Relaxed surfaces of Ga3Ge6Hf6SiTe2 (Imm2)

Miller indices refer to the conventional cell with roughly a = 3.8 Å, b = 3.8 Å, c = 46.9 Å. A slab's termination, or an adsorbate's site, needn't be the most stable one. Unless it was free, the lattice is the bulk crystal's, which may come from another functional.

A (105) slab (18 Ga, 36 Ge, 36 Hf, 6 Si and 12 Te atoms), relaxed in r2SCAN+rVV10 with the first 44 atoms held:
108
Lattice="7.5305 0 0 -1.8826 25.3792 0 0 0 25.4871" pbc="T T F"
Ge 1.883 14.111 10.59
Ge 5.648 14.111 10.59
Te 1.883 4.975 10.996
Te 5.648 4.975 10.996
Ge 1.883 10.816 11.301
Ge 5.648 10.816 11.301
Ge 0 15.816 11.271
Ge 3.765 15.816 11.271
Ge 1.883 1.218 11.522
Ge 5.648 1.218 11.522
Si 1.883 21.675 11.583
Si 5.648 21.675 11.583
Hf 0 12.862 12.118
Hf 3.765 12.862 12.118
Hf 0 3.212 12.318
Hf 3.765 3.212 12.318
Hf 1.883 8.127 12.254
Hf 5.648 8.127 12.254
Ga 1.883 18.402 12.303
Ga 5.648 18.402 12.303
Hf 0 23.855 12.454
Hf 3.765 23.855 12.454
Ga 0 10.112 13.046
Ga 3.765 10.112 13.046
Hf 0 20.425 13.111
Hf 3.765 20.425 13.111
Hf 1.883 15.677 13.242
Hf 5.648 15.677 13.242
Ga 0 0.53 13.274
Ga 3.765 0.53 13.274
Te 0 6.365 13.577
Te 3.765 6.365 13.577
Ge 1.883 22.578 13.97
Ge 5.648 22.578 13.97
Ge 1.883 12.715 14.086
Ge 5.648 12.715 14.086
Ge 0 17.708 14.052
Ge 3.765 17.708 14.052
Te 1.883 3.58 14.491
Te 5.648 3.58 14.491
Ge 1.883 9.42 14.797
Ge 5.648 9.42 14.797
Ge 0 14.421 14.767
Ge 3.765 14.421 14.767
Te 1.879 5.86 7.072
Ge 3.766 16.857 7.645
Ge 1.873 12.3 7.805
Ge 5.658 12.318 7.819
Ge 5.64 2.501 8.016
Ga 3.1 19.289 8.101
Ge 1.891 2.365 8.168
Ge 0.21 18.775 8.248
Si 1.892 23.249 8.205
Si 5.637 23.307 8.207
Hf -0.005 14.291 8.708
Hf 3.761 14.384 8.654
Ga 5.588 19.874 8.7
Hf 3.645 4.464 8.845
Hf 0.115 4.463 8.851
Hf 1.887 9.696 8.868
Hf 5.643 9.736 8.896
Hf 0.009 25.102 8.998
Hf 3.755 25.17 8.952
Ga 3.754 11.634 9.45
Ga 0.013 11.615 9.478
Hf 3.768 21.776 9.607
Hf 1.886 17.062 9.722
Hf 5.647 17.054 9.7
Hf -0.007 21.823 9.655
Ga 3.812 1.847 9.767
Ga -0.05 1.852 9.764
Te -0.037 7.735 9.802
Te 3.802 7.731 9.806
Ge 1.897 23.937 10.532
Ge 5.631 23.915 10.529
Ge 3.767 19.016 10.623
Ge 0.019 19.121 10.684
Ge 3.76 25.263 14.87
Si 1.877 20.337 15.047
Si 5.654 20.34 15.047
Ge -0.001 25.261 15.419
Hf 0.025 11.469 15.642
Hf 3.741 11.473 15.642
Hf -0.09 1.866 15.807
Hf 3.855 1.866 15.81
Hf 5.647 6.415 15.821
Hf 1.883 6.45 15.826
Ga 1.871 17.031 15.825
Ga 5.657 17.027 15.816
Hf 0 22.399 15.941
Hf 3.767 22.359 15.908
Ga -0.008 8.561 16.452
Ga 3.773 8.563 16.451
Hf -0.007 19.057 16.541
Hf 3.772 19.062 16.528
Hf 1.883 14.402 16.709
Hf 5.652 14.376 16.651
Ga 2.151 24.476 16.732
Ga 5.366 24.485 16.73
Te 0.018 4.777 17.28
Te 3.748 4.775 17.281
Ge 5.648 10.206 17.291
Ge 1.88 20.878 17.411
Ge 5.653 20.892 17.41
Ge 1.879 11.928 17.549
Ge -0.051 16.37 17.496
Ge 3.809 16.387 17.475
Te 5.651 1.287 18.041

A (011) slab (9 Ga, 18 Ge, 18 Hf, 3 Si and 6 Te atoms), relaxed in r2SCAN+rVV10 with the first 20 atoms held:
54
Lattice="3.764 0 0 1.882 23.6453 0 0 0 25.9976" pbc="T T F"
Ge 1.882 16.795 10.991
Te 3.764 13.512 11.253
Hf 3.764 10.129 11.523
Ge 1.882 7.992 11.694
Ge 3.764 5.204 11.917
Hf 1.882 2.775 12.111
Ga 3.764 0.599 12.285
Si 3.764 21.48 12.505
Ge 1.882 19.762 12.643
Ga 3.764 16.936 12.868
Hf 1.882 14.806 13.039
Te 1.882 11.422 13.309
Ga 3.764 8.148 13.57
Hf 1.882 5.945 13.746
Ge 3.764 3.524 13.94
Ge 1.882 0.745 14.162
Hf 1.882 22.223 14.335
Hf 3.764 19.29 14.569
Ge 1.882 17.095 14.744
Te 3.764 13.812 15.007
Te 3.764 13.003 7.203
Ge 1.882 7.853 7.992
Hf 3.764 9.904 7.972
Ge 3.764 4.531 8.089
Ga 3.764 0.359 8.517
Hf 1.882 2.545 8.469
Ge 1.882 19.47 8.637
Si 3.764 21.037 8.719
Hf 1.882 14.215 9.092
Ga 3.764 16.474 9.242
Te 1.882 11.222 9.591
Ga 3.764 7.878 9.791
Hf 1.882 5.622 9.874
Ge 3.764 3.226 10.245
Ge 1.882 0.367 10.343
Hf 1.882 21.858 10.601
Hf 3.764 18.98 10.808
Hf 3.764 10.598 15.418
Ge 1.882 8.408 15.527
Ge 3.764 5.461 15.614
Hf 1.882 3.071 15.979
Ga 3.764 0.878 16.114
Si 3.764 21.856 16.24
Ge 1.882 20.063 16.358
Hf 1.882 15.142 16.728
Ga 3.764 17.215 16.69
Ga 3.764 8.255 17.31
Te 1.882 11.777 17.307
Hf 1.882 6.123 17.383
Ge 3.764 4.131 17.767
Ge 1.882 0.844 17.903
Hf 1.882 22.417 18.017
Hf 3.764 19.632 18.211
Ge 1.882 17.458 18.424
